Relaxed structures: amorphous SiO2/HfO2 with an oxide layer of 50% Ac and 50% Ga

Each slab has the added oxide between SiO2 below and HfO2 above. Learned potentials melted, quenched and relaxed it. DFT then relaxed only its middle, for up to 12 steps.

A slab (Ac4Ga4Hf24O108Si24), relaxed in r2SCAN:
164
Lattice="10.5 0 0 0 10.5 0 0 0 29" pbc="T T F"
O 9.89 1.242 5.11
O 2.17 0.05 5.151
O 4.675 0.869 5.176
O 7.197 1.579 5.353
O 4.207 8.718 5.512
O 5.341 3.475 5.631
Si 0.76 0.581 5.803
Si 3.661 10.243 5.78
Si 5.706 1.906 5.896
O 4.379 6.017 5.89
O 2.787 3.875 5.992
Si 8.631 1.666 6.103
Si 4.265 4.461 6.345
Si 4.683 7.5 6.502
O 0.191 9.733 6.51
O 1.183 1.843 6.728
O 8.65 3.185 6.692
O 0.354 4.46 6.661
O 6.298 7.531 6.764
Si 1.56 3.396 6.94
O 8.454 5.859 7.067
O 8.646 0.603 7.345
Si 9.352 4.511 7.296
O 3.704 10.429 7.406
O 5.608 1.663 7.513
O 8.622 8.437 7.648
Si 7.62 7.162 7.651
Si 9.533 9.768 7.652
O 3.813 7.754 7.858
O 4.452 4.374 7.969
Si 4.726 0.668 8.436
O 2.054 3.38 8.485
O 1.224 6.551 8.643
O 9.582 4.357 8.892
Si 3.602 3.382 9.006
Si 2.655 7.372 8.988
O 3.99 1.856 9.223
O 7.241 6.92 9.22
O 10.022 10.006 9.189
Si 0.161 5.565 9.554
O 5.029 10.037 9.562
O 2.53 8.833 9.692
O 3.271 6.412 10.136
O 9.658 6.645 10.209
O 3.662 3.946 10.492
Si 8.197 7.255 10.497
Si 3.733 9.554 10.533
O 1.115 4.902 10.699
O 8.263 8.869 10.769
Si 9.544 9.962 10.755
Si 2.731 5.134 11.001
O 3.206 0.377 11.24
O 8.872 0.813 11.409
O 4.377 8.523 11.613
O 0.184 9.459 11.718
O 7.582 6.68 11.884
O 2.966 5.451 12.535
Si 3.164 1.069 12.73
O 2.372 2.444 12.675
Ga 3.458 7.244 12.67
O 1.74 7.761 12.913
Si 8.981 1.421 12.969
Ac 6.427 9.473 13.003
O 8.969 3.015 13.177
O 9.865 6.399 13.244
O 4.703 1.11 13.361
Si 8.212 6.455 13.388
Ga 0.787 9.928 13.395
O 10.377 1.004 13.696
O 2.498 10.417 13.687
O 7.718 0.802 13.797
Ac 0.783 3.746 13.765
O 4.801 7.228 13.899
Si 0.627 7.238 13.955
O 7.518 5.252 14.195
O 7.828 7.7 14.374
O 0.15 8.639 14.653
O 1.171 6.185 15.043
O 4.93 9.518 14.987
Ga 4.377 0.773 15.208
Si 4.63 7.971 15.314
Ac 7.465 2.817 15.54
O 2.991 1.821 15.692
O 3.412 4.537 15.685
O 9.109 4.623 16.054
Hf 7.537 6.185 16.079
O 3.221 7.764 16.086
O 1.146 3.538 16.219
O 5.817 7.492 16.334
O 5.697 1.206 16.415
Si 2.772 3.227 16.415
Ga 2.596 6.019 16.367
O 6.351 4.791 16.686
Ac 0.243 8.298 17.267
Hf 10.279 4.442 17.661
O 1.263 5.946 17.742
O 8.84 6.542 17.677
O 8.933 2.566 17.837
O 3.456 3.233 17.923
O 1.389 10.298 17.878
O 3.994 9.839 18.036
O 9.219 10.102 17.986
O 3.848 6.192 18.066
Hf 4.981 8.035 18.258
Hf 5.422 0.839 18.443
O 6.144 2.798 18.389
Hf 0.058 1.145 18.532
O 0.867 2.944 18.518
Hf 5.357 4.673 18.539
O 6.453 9.425 18.575
O 6.327 6.639 18.82
O 1.571 8.113 19.445
Hf 7.833 2.809 19.59
Hf 8.112 6.239 19.621
Hf 2.603 9.919 19.555
Hf 8.114 9.879 19.614
O 9.338 4.597 19.655
Hf 2.507 6.306 19.672
Hf 2.47 2.976 19.753
O 6.873 1.01 19.867
O 6.86 4.568 19.942
O 1.491 1.077 20.04
O 4.057 1.138 19.966
O 9.326 1.112 20.131
O 4.072 4.552 20.127
O 4.085 8.066 20.078
O 8.999 8.064 20.06
O 1.534 4.7 20.157
O 2.938 2.84 21.75
O 8.19 2.833 21.746
O 8.183 6.343 21.746
O 8.18 9.844 21.744
O 2.931 6.349 21.754
O 2.929 9.847 21.751
O 0.217 2.841 21.938
O 5.466 2.842 21.938
O 0.209 6.343 21.945
O 5.458 6.344 21.947
O 0.207 9.844 21.945
O 5.457 9.842 21.946
Hf 4.345 1.093 22.233
Hf 9.595 1.093 22.23
Hf 4.349 4.591 22.234
Hf 9.601 4.589 22.229
Hf 4.343 8.095 22.239
Hf 9.594 8.094 22.231
Hf 1.682 2.841 23.332
Hf 6.934 2.838 23.329
Hf 1.68 6.343 23.335
Hf 6.933 6.341 23.331
Hf 1.678 9.844 23.335
Hf 6.93 9.842 23.331
O 2.973 1.094 23.707
O 8.223 1.088 23.704
O 2.977 4.592 23.703
O 8.228 4.588 23.697
O 2.972 8.099 23.711
O 8.224 8.093 23.701
O 0.531 1.097 23.76
O 5.783 1.095 23.759
O 0.537 4.591 23.758
O 5.789 4.589 23.759
O 0.531 8.094 23.758
O 5.784 8.092 23.761

A slab (Ac4Ga4Hf24O108Si24), relaxed in r2SCAN:
164
Lattice="10.5 0 0 0 10.5 0 0 0 29" pbc="T T F"
O 2.688 8.373 5.005
O 5.634 8.903 5.045
O 8.114 7.74 5.102
O 8.917 5.226 5.338
O 0.233 7.231 5.327
O 9.83 2.774 5.55
O 2.514 5.866 5.675
Si 4.132 8.754 5.707
O 1.936 1.716 5.826
O 7.098 3.295 5.754
Si 9.237 6.753 5.765
Si 7.04 8.724 5.849
Si 1.753 7.309 5.853
O 4.581 2.198 6.015
O 4.945 4.82 5.996
Si 8.638 3.799 6.051
O 7.721 10.191 6.068
O 3.812 10.216 6.315
O 10.269 0.332 6.421
Si 0.407 1.832 6.377
Si 5.612 3.394 6.419
Si 3.354 1.25 6.527
Si 3.883 5.871 6.57
O 4.424 7.41 6.595
Si 8.854 0.055 7.181
O 9.16 6.843 7.388
O 6.888 8.104 7.371
O 1.863 7.658 7.472
O 8.757 3.938 7.678
O 0.353 2.418 7.915
O 8.46 1.379 8.031
O 5.71 3.415 8.023
O 3.043 1.366 8.095
O 3.432 5.638 8.125
Si 8.254 7.881 8.243
O 9.001 9.326 8.225
Si 9.342 2.672 8.509
Si 2.546 6.866 8.75
O 3.298 8.164 9.436
O 4.68 0.132 9.52
Si 3.641 1.438 9.549
Si 5.469 3.769 9.545
O 7.877 7.091 9.622
O 5.736 5.366 9.787
O 4.058 2.995 9.861
O 1.636 6.251 9.904
O 9.442 2.957 10.08
O 5.71 8.183 10.071
Si 4.409 9.113 10.111
Si 6.431 6.767 10.32
O 6.422 2.886 10.534
O 2.65 1.084 10.799
Si 1.401 6.354 11.515
Ga 9.676 3.888 11.617
O 4.036 9.505 11.665
O 0.321 5.247 11.854
O 6.408 6.583 11.936
O 1.101 7.907 11.94
Si 6.025 2.473 12.043
Si 3.477 0.492 12.073
O 8.148 4.701 12.122
O 4.718 1.533 12.346
O 2.79 5.976 12.372
O 7.307 1.708 12.637
O 5.739 3.959 12.79
Si 6.874 5.297 12.796
O 9.786 2.78 13.197
O 2.427 0.184 13.288
Ga 1.784 8.921 13.258
Si 8.362 2.155 13.798
Si 2.849 6.348 13.941
O 3.181 7.969 14.175
O 6.817 5.646 14.367
O 1.269 6.279 14.458
O 8.851 0.87 14.631
O 0.558 8.926 14.667
O 7.55 3.136 14.802
O 3.897 5.523 14.836
Hf 5.349 4.116 14.951
Ac 1.044 1.839 15.181
O 4.173 2.513 15.224
Si 0.551 7.437 15.385
O 9.485 7.192 15.713
Ac 8.783 9.66 16.128
Ac 8.662 4.923 16.161
Ac 3.855 8.544 16.541
O 5.601 10.383 16.51
O 2.571 0.337 16.635
Ga 4.284 1.303 16.556
O 0.292 3.643 16.635
O 6.107 4.209 16.734
O 1.452 7.511 16.71
O 10.431 0.671 16.884
Hf 1.179 0.158 18.333
O 4.625 2.028 18.301
O 10.223 5.739 18.34
O 7.73 9.478 18.346
O 7.673 5.345 18.416
O 10.347 8.983 18.365
Hf 0.966 4.016 18.471
O 2.294 5.578 18.496
O 2.501 8.962 18.499
O 1.867 2.147 18.553
O 7.35 2.101 18.567
O 5.096 5.849 18.633
Hf 6.173 3.925 18.696
O 5.221 8.869 18.743
Hf 6.173 0.29 18.838
Hf 0.966 7.299 18.782
Ga 5.948 7.267 19.423
O 9.934 0.548 19.765
O 9.913 3.667 19.752
Hf 3.38 2.087 19.945
Hf 8.945 9.187 19.932
O 4.653 3.764 20.034
Hf 8.861 5.584 19.974
Hf 8.688 2.095 20.084
Hf 3.557 5.548 20.085
O 4.707 0.389 20.241
O 9.931 7.363 20.228
Hf 3.635 9.106 20.173
O 2.173 0.28 20.381
O 7.468 7.354 20.382
O 7.4 0.312 20.497
O 2.17 3.872 20.48
O 7.443 3.9 20.506
O 2.129 7.345 20.483
O 4.593 7.314 20.677
O 3.292 2.11 22.147
O 8.543 2.102 22.149
O 3.298 5.602 22.147
O 8.546 5.604 22.147
O 3.296 9.1 22.15
O 8.546 9.101 22.149
O 0.767 2.103 22.345
O 6.017 2.103 22.343
O 0.773 5.605 22.339
O 6.022 5.604 22.346
O 0.77 9.103 22.345
O 6.02 9.102 22.341
Hf 1.883 0.353 22.634
Hf 7.134 0.353 22.633
Hf 1.885 3.854 22.631
Hf 7.133 3.853 22.633
Hf 1.889 7.354 22.633
Hf 7.138 7.353 22.634
Hf 4.546 2.103 23.731
Hf 9.797 2.102 23.733
Hf 4.551 5.603 23.733
Hf 9.803 5.603 23.728
Hf 4.554 9.101 23.731
Hf 9.801 9.101 23.733
O 3.257 0.359 24.102
O 8.506 0.354 24.106
O 3.254 3.856 24.108
O 8.507 3.856 24.104
O 3.262 7.352 24.107
O 8.512 7.354 24.107
O 0.446 0.352 24.16
O 5.697 0.351 24.156
O 0.447 3.853 24.154
O 5.696 3.852 24.157
O 0.453 7.351 24.156
O 5.703 7.354 24.159

A slab (Ac4Ga4Hf24O108Si24), relaxed in r2SCAN:
164
Lattice="10.5 0 0 0 10.5 0 0 0 29" pbc="T T F"
O 8.064 9.692 5.058
O 6.904 7.275 5.299
O 8.141 2.042 5.499
O 1.685 6.778 5.569
O 9.667 7.594 5.574
O 1.143 9.414 5.563
O 4.306 6.373 5.696
Si 8.178 8.204 5.763
O 1.596 1.596 5.877
O 2.412 4.269 5.937
Si 8.206 0.493 6.053
Si 0.683 7.931 6.097
Si 2.838 5.842 6.223
O 10.346 3.455 6.252
Si 0.858 0.258 6.445
Si 5.647 7.048 6.352
Si 1.409 3.101 6.51
O 9.749 0.4 6.567
Si 8.802 3.103 6.576
O 8.108 4.556 6.751
O 6.993 0.261 7.148
O 5.395 8.51 7.081
O 7.948 8.412 7.384
O 6.148 6.028 7.5
O 0.767 7.976 7.727
O 2.857 6.079 7.817
Si 6.639 9.309 7.816
O 8.52 2.298 7.973
O 1.36 10.481 7.968
O 1.627 2.932 8.097
Si 7.375 5.182 8.068
Si 0.899 9.18 8.818
O 6.852 3.969 9.002
O 8.393 5.972 9.062
Si 7.989 2.88 9.38
Si 2.53 3.062 9.449
O 3.64 4.251 9.403
Si 3.354 5.919 9.36
O 6.393 9.091 9.38
O 9.928 9.516 9.489
O 4.557 7.054 9.618
O 3.248 1.657 9.814
O 1.826 8.743 10.027
O 9.248 3.612 10.155
Si 5.16 8.445 10.258
O 4.192 9.744 10.306
O 7.431 1.758 10.374
O 2.317 6.077 10.53
Si 8.717 6.241 10.622
O 1.424 3.282 10.662
O 8.424 7.808 10.819
Si 9.312 9.133 10.939
Si 3.607 0.587 10.974
Si 10.409 3.018 11.161
O 9.934 1.473 11.293
O 10.075 5.868 11.366
Si 8.343 1.189 11.595
Si 1.641 9.083 11.608
O 8.209 10.108 11.597
O 2.288 0.073 11.814
O 7.632 5.643 11.798
O 5.606 8.157 11.79
O 4.625 1.244 12.032
O 0.058 9.039 11.972
O 2.352 8.014 12.547
O 10.34 3.664 12.647
Ac 1.714 5.611 12.671
Ga 6.756 7.09 12.699
O 7.921 1.817 12.99
Ga 9.03 4.933 12.972
Si 4.703 1.532 13.647
O 8.015 7.986 13.775
O 5.68 2.829 13.851
O 5.625 6.505 13.989
O 3.213 1.907 14.144
Si 7.261 2.695 14.215
O 9.963 6.096 14.167
Ac 3.935 8.608 14.249
O 8.024 4.129 14.302
O 5.323 0.206 14.367
Si 9.029 7.265 14.831
O 2.688 6.485 14.911
O 2.228 10.039 15.355
O 1.69 3.785 15.537
O 9.852 8.475 15.529
O 7.513 1.887 15.553
Ga 6.175 6.358 15.728
Ac 7.496 10.091 15.663
Hf 2.117 1.679 15.773
O 8.078 6.474 15.932
O 0.074 0.973 16.025
Ga 0.616 9.661 16.105
O 5.494 8.061 16.239
Hf 2.75 5.224 16.321
O 4.867 5.109 16.395
Ac 9.735 4.33 16.726
O 3.633 1.625 16.987
O 1.283 5.915 17.55
O 8.772 10.104 17.745
O 8.74 2.544 17.847
O 0.995 2.602 17.849
O 0.997 9.936 17.936
O 6.243 9.982 17.958
O 6.443 6.361 18.074
Hf 10.072 1.061 18.222
O 5.948 2.858 18.208
Hf 5.194 8.126 18.24
Hf 4.88 1.009 18.419
Hf 5.166 4.718 18.384
O 3.258 4.195 18.598
O 3.798 9.535 18.555
O 3.848 6.637 18.703
O 8.681 4.746 19.107
Hf 1.993 6.249 19.404
Hf 2.059 2.832 19.513
Hf 7.617 2.819 19.498
Hf 7.732 9.837 19.505
Hf 2.133 9.931 19.549
Hf 7.755 6.411 19.647
O 8.748 8.076 19.569
O 3.395 1.281 19.709
O 8.772 1.084 19.876
O 0.882 1.077 19.998
O 6.245 1.091 20.035
O 1.369 8.059 19.975
O 6.203 8.166 20.009
O 1.074 4.572 20.082
O 6.261 4.636 20.093
O 7.45 2.847 21.694
O 2.194 2.851 21.686
O 2.199 6.346 21.686
O 7.449 6.341 21.691
O 2.194 9.844 21.685
O 7.444 9.85 21.693
O 4.92 2.847 21.879
O 10.17 2.851 21.89
O 4.922 6.347 21.887
O 10.171 6.35 21.883
O 4.918 9.849 21.888
O 10.164 9.847 21.877
Hf 0.78 1.097 22.166
Hf 6.035 1.099 22.177
Hf 0.785 4.601 22.171
Hf 6.037 4.596 22.174
Hf 0.784 8.1 22.167
Hf 6.032 8.098 22.174
Hf 3.446 2.846 23.27
Hf 8.698 2.848 23.28
Hf 3.446 6.346 23.273
Hf 8.7 6.347 23.275
Hf 3.443 9.847 23.272
Hf 8.698 9.846 23.274
O 2.147 1.097 23.638
O 2.149 4.602 23.648
O 2.151 8.099 23.642
O 7.403 8.096 23.644
O 4.589 1.101 23.698
O 7.4 1.101 23.653
O 9.842 1.093 23.694
O 4.591 4.593 23.693
O 7.401 4.597 23.652
O 9.844 4.602 23.699
O 4.592 8.096 23.698
O 9.845 8.099 23.695

A slab (Ac4Ga4Hf24O108Si24), relaxed in r2SCAN:
164
Lattice="10.5 0 0 0 10.5 0 0 0 29" pbc="T T F"
O 3.106 8.949 5.076
O 0.48 10.253 5.105
O 5.95 8.423 5.227
O 4.925 0.256 5.556
O 8.492 9.428 5.663
O 8.967 1.576 5.805
Si 4.584 9.181 5.753
Si 1.683 9.349 5.799
O 7.892 6.78 5.902
Si 9.61 0.079 5.983
Si 7.364 8.308 6.071
O 0.907 7.991 6.192
O 6.48 2.259 6.319
O 8.209 4.13 6.495
O 10.202 5.732 6.614
Si 8.014 2.541 6.727
Si 5.309 1.259 6.76
Si 8.597 5.654 6.846
O 3.987 2.076 7.129
O 2.145 10.183 7.111
Si 0.682 6.831 7.27
O 4.511 8.769 7.348
O 10.131 0.107 7.541
O 2.105 6.207 7.642
O 7.072 8.589 7.654
O 5.833 0.377 8.023
Si 1.116 0.447 8.104
O 1.533 2.036 8.089
O 8.243 2.182 8.299
Si 3.064 2.583 8.327
Si 5.747 9.278 8.293
O 3.358 4.165 8.395
O 8.265 6.064 8.396
O 0.012 7.313 8.675
Si 2.675 5.5 8.962
Si 9.186 6.831 9.515
O 3.795 6.484 9.587
O 1.258 10.374 9.592
O 3.63 1.86 9.665
O 5.391 8.681 9.741
Si 8.396 2.788 9.789
O 9.944 3.315 9.984
O 1.557 5.017 10.004
O 7.279 3.891 10.059
O 8.405 7.939 10.428
Si 4.25 7.775 10.464
O 9.675 5.793 10.646
Si 0.201 4.535 10.759
O 2.98 8.732 10.753
O 8.198 1.613 10.95
Si 1.933 9.928 10.969
Si 3.813 1.63 11.237
O 5.163 0.892 11.624
O 2.56 0.709 11.754
O 4.837 7.09 11.802
O 3.715 3.111 11.919
Ac 6.421 4.893 11.883
O 0.75 9.401 11.924
Si 7.978 8.069 12.038
O 6.591 8.85 12.204
O 0.494 4.279 12.297
Si 8.397 1.856 12.538
O 7.92 6.586 12.687
O 8.979 9.078 12.848
O 9.849 1.153 12.922
Ga 5.949 10.342 12.866
O 8.262 3.402 12.974
Si 10.214 10.061 12.986
Si 3.857 3.672 13.442
O 4.131 5.234 13.353
O 7.3 1.069 13.485
Ga 4.26 7.044 13.563
O 5.331 3.104 13.907
O 3.114 8.403 13.869
Ac 9.841 4.864 14.193
O 2.667 3.249 14.412
O 0.513 9.938 14.394
Hf 1.352 7.957 14.615
O 5.238 10.428 14.59
O 1.696 5.988 14.777
O 9.889 7.353 14.811
Hf 6.035 1.742 15.103
O 5.032 7.109 15.257
Ac 1.648 1.357 15.501
O 7.907 6.111 15.755
Ga 2.367 4.748 15.923
Si 8.787 7.476 15.968
O 7.803 8.741 16.092
O 0.84 3.561 16.153
O 4.296 1.713 16.329
O 7.258 2.698 16.298
Ga 6.171 6.294 16.366
O 1.711 8.516 16.379
O 4.079 4.34 16.569
Ac 4.29 9.135 16.632
Si 4.18 2.966 17.41
O 9.517 7.538 17.489
O 2.019 0.184 17.672
O 6.4 5.095 17.737
O 1.88 5.409 17.703
O 9.589 2.37 17.806
O 5.899 7.613 17.838
O 6.231 10.399 17.78
Hf 7.786 3.561 18.006
O 9.399 4.873 17.977
O 9.546 10.067 18.049
Hf 7.729 9.042 18.125
O 2.744 2.743 18.212
Hf 0.622 3.753 18.235
Hf 0.859 8.937 18.187
O 5.378 2.73 18.494
O 2.851 8.119 18.642
Hf 6.046 1.032 19.428
Hf 2.348 1.09 19.445
Hf 9.503 1.107 19.396
Hf 6.113 6.233 19.401
Hf 9.439 6.333 19.397
Hf 2.388 6.377 19.393
O 7.736 2.244 19.516
O 7.792 7.551 19.535
O 0.559 7.529 19.585
O 0.706 2.297 19.701
O 4.193 0.244 19.839
O 4.229 5.529 19.83
O 0.68 5.028 19.928
O 7.692 5.005 19.926
O 0.803 10.26 19.908
O 7.709 10.274 19.907
O 2.461 1.022 21.561
O 5.962 1.022 21.565
O 9.463 1.023 21.565
O 2.463 6.274 21.57
O 5.962 6.27 21.568
O 9.466 6.274 21.567
O 2.466 3.747 21.76
O 5.965 3.744 21.762
O 9.466 3.747 21.765
O 2.466 8.995 21.763
O 5.966 8.993 21.759
O 9.464 8.995 21.761
Hf 7.715 4.859 22.05
Hf 0.714 10.11 22.046
Hf 4.216 10.108 22.045
Hf 7.716 10.11 22.048
Hf 0.715 4.862 22.052
Hf 4.216 4.861 22.05
Hf 2.465 2.272 23.147
Hf 5.964 2.272 23.151
Hf 9.465 2.272 23.151
Hf 2.464 7.524 23.155
Hf 5.965 7.523 23.151
Hf 9.464 7.523 23.152
O 0.714 0.977 23.518
O 4.214 0.976 23.516
O 7.715 0.976 23.522
O 0.714 6.228 23.526
O 4.216 6.227 23.523
O 7.715 6.227 23.521
O 0.717 3.417 23.575
O 4.215 3.418 23.575
O 7.713 3.417 23.577
O 0.714 8.671 23.575
O 4.216 8.669 23.576
O 7.713 8.668 23.576

A slab (Ac4Ga4Hf24O108Si24), relaxed in r2SCAN:
164
Lattice="10.5 0 0 0 10.5 0 0 0 29" pbc="T T F"
O 5.563 3.87 5.071
O 8.309 4.967 5.085
O 2.836 3.386 5.305
O 0.028 6.51 5.344
O 0.514 9.245 5.46
O 0.252 3.848 5.568
O 1.137 1.319 5.763
Si 7.028 4.199 5.773
Si 9.777 5.136 5.807
Si 4.324 3.213 5.947
O 6.629 0.207 5.965
O 9.182 0.542 5.984
O 7.637 2.713 5.981
Si 1.472 2.885 6.041
O 4.456 1.588 6.076
O 4.326 9.26 6.124
Si 0.607 7.782 6.175
Si 0.201 0.11 6.296
Si 5.103 0.162 6.517
Si 7.81 1.194 6.481
O 2.194 7.564 6.493
O 6.644 5.121 7.068
Si 3.623 8.075 7.063
O 4.559 6.758 7.277
O 4.365 4.037 7.369
O 9.522 5.233 7.394
O 10.154 7.907 7.498
O 1.792 2.909 7.633
Si 5.218 5.362 7.836
O 0.399 10.289 7.917
O 5.194 0.178 8.125
O 7.838 1.337 8.082
O 3.38 8.829 8.489
Si 10.381 8.952 8.73
Si 9.307 4.766 8.925
Si 1.716 3.7 9.036
O 2.479 5.156 9.07
O 8.179 3.646 9.201
O 0.181 4.067 9.343
Si 4.567 9.674 9.277
O 5.508 5.703 9.415
Si 8.145 2.038 9.491
O 5.584 8.39 9.511
O 9.058 6.1 9.808
O 9.579 8.725 10.037
O 1.004 7.157 10.065
O 9.507 1.462 10.188
O 2.184 2.859 10.342
Si 5.191 7.047 10.337
O 6.917 1.646 10.449
Si 2.249 6.097 10.399
O 4.051 10.345 10.595
O 3.595 6.909 10.703
Si 9.939 7.16 10.653
O 1.736 5.115 11.597
Si 9.927 1.446 11.809
Si 1.648 3.473 11.794
O 5.957 7.262 11.755
Si 6.963 0.966 11.916
O 6.665 9.871 11.858
O 0.129 2.918 12.015
O 0.423 0.25 12.234
O 9.783 7.152 12.175
O 8.466 1.201 12.527
Si 6.374 8.518 12.734
O 5.836 1.714 12.777
Ac 3.293 0.164 12.856
O 2.605 2.959 12.966
O 2.06 8.694 13.502
O 7.595 8.201 13.68
Ga 0.501 9.55 13.741
O 7.732 5.354 13.824
Ga 8.96 6.914 13.815
O 5.163 8.961 13.783
Si 5.622 2.104 14.395
O 5.168 3.73 14.461
Ga 3.201 3.587 14.625
O 10.158 5.683 14.601
O 4.229 1.391 14.702
O 9.809 2.324 14.679
O 9.905 8.398 14.679
Ga 6.238 5.242 14.895
Hf 9.021 4.084 15.036
O 0.697 0.196 15.178
O 6.958 1.759 15.165
O 5.346 6.762 15.193
O 2.924 5.244 15.31
Si 5.157 8.337 15.364
Ac 1.554 7.072 15.564
Ac 8.479 10.428 15.571
O 3.708 8.78 15.984
O 2.403 2.772 16.057
O 7.291 4.417 16.241
Hf 0.634 1.885 16.256
O 6.309 9.01 16.31
O 10.229 3.908 16.578
O 9.569 1.347 17.389
O 1.85 0.631 17.765
Hf 3.2 9.655 17.774
Ac 3.232 4.24 17.868
O 4.898 0.391 17.982
O 1.192 5.715 18.019
O 5.307 5.678 18.013
O 8.192 9.968 18.007
O 1.949 8.192 18.121
O 8.594 5.828 18.16
Hf 6.936 4.457 18.26
Hf 6.328 9.489 18.355
O 5.623 3.003 18.534
Hf 10.113 4.391 18.478
O 0.964 2.988 18.719
O 4.561 8.412 18.755
O 8.456 3.172 18.997
Hf 8.707 1.105 19.171
Hf 1.663 1.389 19.642
Hf 1.367 6.966 19.582
O 6.895 8.024 19.635
Hf 4.901 1.554 19.654
Hf 5.145 6.752 19.668
O 10.215 8.089 19.698
O 3.274 2.68 19.776
Hf 8.627 7.016 19.77
O 6.751 0.444 19.963
O 3.272 5.939 20.02
O 3.274 0.106 20.061
O 10.335 0.516 20.109
O 6.816 5.477 20.15
O 10.286 5.54 20.202
O 1.544 1.485 21.776
O 5.049 1.482 21.775
O 8.547 1.486 21.776
O 1.553 6.735 21.789
O 5.052 6.734 21.789
O 8.554 6.739 21.796
O 1.548 4.208 21.981
O 5.051 4.207 21.978
O 8.55 4.212 21.984
O 1.552 9.455 21.973
O 5.05 9.453 21.974
O 8.551 9.458 21.982
Hf 3.301 0.071 22.256
Hf 6.8 0.071 22.26
Hf 10.302 0.073 22.258
Hf 3.3 5.323 22.27
Hf 6.8 5.325 22.275
Hf 10.301 5.326 22.277
Hf 1.547 2.733 23.364
Hf 5.048 2.733 23.363
Hf 8.547 2.733 23.365
Hf 1.554 7.989 23.371
Hf 5.051 7.987 23.372
Hf 8.553 7.99 23.378
O 3.299 1.44 23.727
O 6.797 1.439 23.732
O 10.296 1.438 23.733
O 3.304 6.692 23.744
O 6.801 6.692 23.75
O 3.298 3.881 23.793
O 6.797 3.88 23.797
O 10.298 3.88 23.799
O 10.308 6.692 23.753
O 3.302 9.137 23.792
O 6.799 9.135 23.793
O 10.305 9.136 23.791

A slab (Ac4Ga4Hf24O108Si24), relaxed in r2SCAN:
164
Lattice="10.5 0 0 0 10.5 0 0 0 29" pbc="T T F"
O 8.124 0.929 5.098
O 7.974 6.078 5.242
O 9.106 3.44 5.299
O 7.489 8.835 5.315
O 5.513 0.102 5.411
O 0.269 1.223 5.37
Si 9.298 1.867 5.736
Si 7.098 10.354 5.76
O 2.879 0.58 5.91
O 4.642 2.486 6.003
Si 8.251 4.642 6.021
O 5.643 7.14 6.035
Si 7.268 7.373 5.996
O 6.774 4.021 6.22
O 1.047 9.253 6.175
Si 1.318 0.357 6.291
Si 4.408 0.924 6.295
O 4.247 4.987 6.257
O 2.831 7.26 6.354
Si 5.257 3.793 6.689
Si 4.265 6.544 6.677
Si 1.547 7.996 7.081
O 7.22 0.104 7.372
O 9.171 1.807 7.356
O 9.016 5.047 7.41
O 0.276 7.023 7.364
O 8.074 7.434 7.429
O 1.049 0.831 7.828
O 4.71 0.629 7.885
Si 9.333 6.546 7.984
O 5.75 8.758 8.188
O 5.366 3.629 8.302
O 4.401 6.579 8.3
Si 6.03 10.327 8.425
Si 10.263 1.562 8.509
O 2.059 8.61 8.489
O 2.837 3.448 8.862
O 0.277 2.994 9.072
Si 5.284 7.573 9.231
Si 4.368 3.583 9.539
O 9.195 6.595 9.595
O 9.614 0.786 9.773
Si 1.652 2.998 9.884
Si 2.506 8.095 9.916
O 6.296 0.266 9.96
O 1.823 6.626 10.029
O 6.565 6.987 9.982
O 4.09 8.019 10.263
O 1.896 1.533 10.549
O 4.776 2.35 10.461
O 4.492 4.825 10.591
Si 7.978 6.57 10.722
O 3.942 10.491 10.914
Si 5.25 0.929 11.043
O 1.81 9.159 10.958
O 1.49 4.121 11.079
O 8.248 2.561 11.242
O 7.797 5.056 11.241
Si 2.412 0.181 11.282
Si 9.09 1.187 11.273
Si 1.577 5.742 11.329
O 8.297 7.557 11.935
O 8.214 10.483 11.867
Si 4.338 5.028 12.204
O 10.318 1.412 12.314
Si 7.972 3.808 12.254
O 2.928 5.91 12.304
O 0.511 6.224 12.385
O 5.608 1.037 12.596
O 5.419 6.038 12.825
O 2.163 0.189 12.874
O 3.957 3.714 13.052
O 6.643 3.544 13.163
Hf 7.976 9.095 13.165
O 9.127 4.067 13.384
O 6.035 8.528 13.359
Ac 1.987 7.969 13.688
Ga 5.14 2.386 13.751
Hf 0.466 0.394 13.901
Ac 1.02 4.117 13.877
O 9.986 9.155 13.918
Si 5.603 7.143 14.025
O 4.188 7.182 14.918
O 0.524 1.993 15.016
O 3.566 1.998 14.994
O 7.755 10.039 15.02
O 1.061 6.363 15.155
O 6.655 6.615 15.155
O 1.719 9.887 15.3
Ac 7.483 4.279 15.423
O 5.994 2.174 15.483
Ga 3.192 0.318 15.815
Ga 6.353 0.305 15.947
O 4.748 10.001 16.071
O 5.028 4.655 16.343
O 1.951 4.052 16.487
Ga 4.994 6.528 16.558
Hf 4.272 2.904 16.746
O 9.472 3.393 16.661
Ac 9.192 9.172 16.949
Hf 0.781 2.415 16.967
Hf 1.481 6.083 17.01
O 2.731 1.397 17.42
O 7.287 0.121 17.577
O 10.403 0.631 17.64
O 3.369 6.274 17.734
O 7.44 5.018 17.895
O 5.934 7.354 17.868
O 10.368 5.512 17.991
O 0.797 7.805 18.002
O 5.351 1.986 18.2
Hf 9.063 4.029 18.554
O 0.385 2.945 18.914
O 8.625 7.765 18.933
O 3.413 3.415 18.981
Hf 7.004 6.484 19.216
Hf 6.881 0.997 19.291
Hf 3.5 1.412 19.439
O 8.336 2.387 19.359
Hf 3.466 5.306 19.474
Hf 10.347 6.87 19.517
Hf 10.271 1.155 19.582
O 5.073 0.276 20.028
O 1.718 0.502 19.967
O 5.336 5.511 20.029
O 1.602 5.684 20.018
O 8.656 10.498 20.007
O 8.813 5.447 20.058
O 3.429 1.51 21.654
O 6.929 1.51 21.657
O 10.429 1.503 21.658
O 3.43 6.761 21.659
O 6.929 6.762 21.662
O 10.433 6.752 21.662
O 6.933 4.236 21.85
O 10.43 9.476 21.843
O 3.43 4.235 21.855
O 10.431 4.227 21.852
O 3.431 9.483 21.857
O 6.929 9.483 21.855
Hf 1.679 0.097 22.136
Hf 5.179 0.1 22.142
Hf 8.681 0.099 22.137
Hf 1.68 5.348 22.144
Hf 5.181 5.352 22.14
Hf 8.684 5.35 22.143
Hf 3.429 2.762 23.24
Hf 6.93 2.766 23.239
Hf 10.429 2.759 23.243
Hf 3.429 8.012 23.246
Hf 6.929 8.015 23.246
Hf 10.43 8.014 23.241
O 1.679 1.467 23.608
O 5.177 1.472 23.611
O 8.679 1.469 23.61
O 1.683 6.719 23.616
O 5.178 6.721 23.614
O 8.68 6.721 23.615
O 1.678 3.909 23.672
O 5.182 3.912 23.665
O 8.68 3.911 23.669
O 1.675 9.162 23.667
O 5.18 9.163 23.674
O 8.684 9.164 23.666
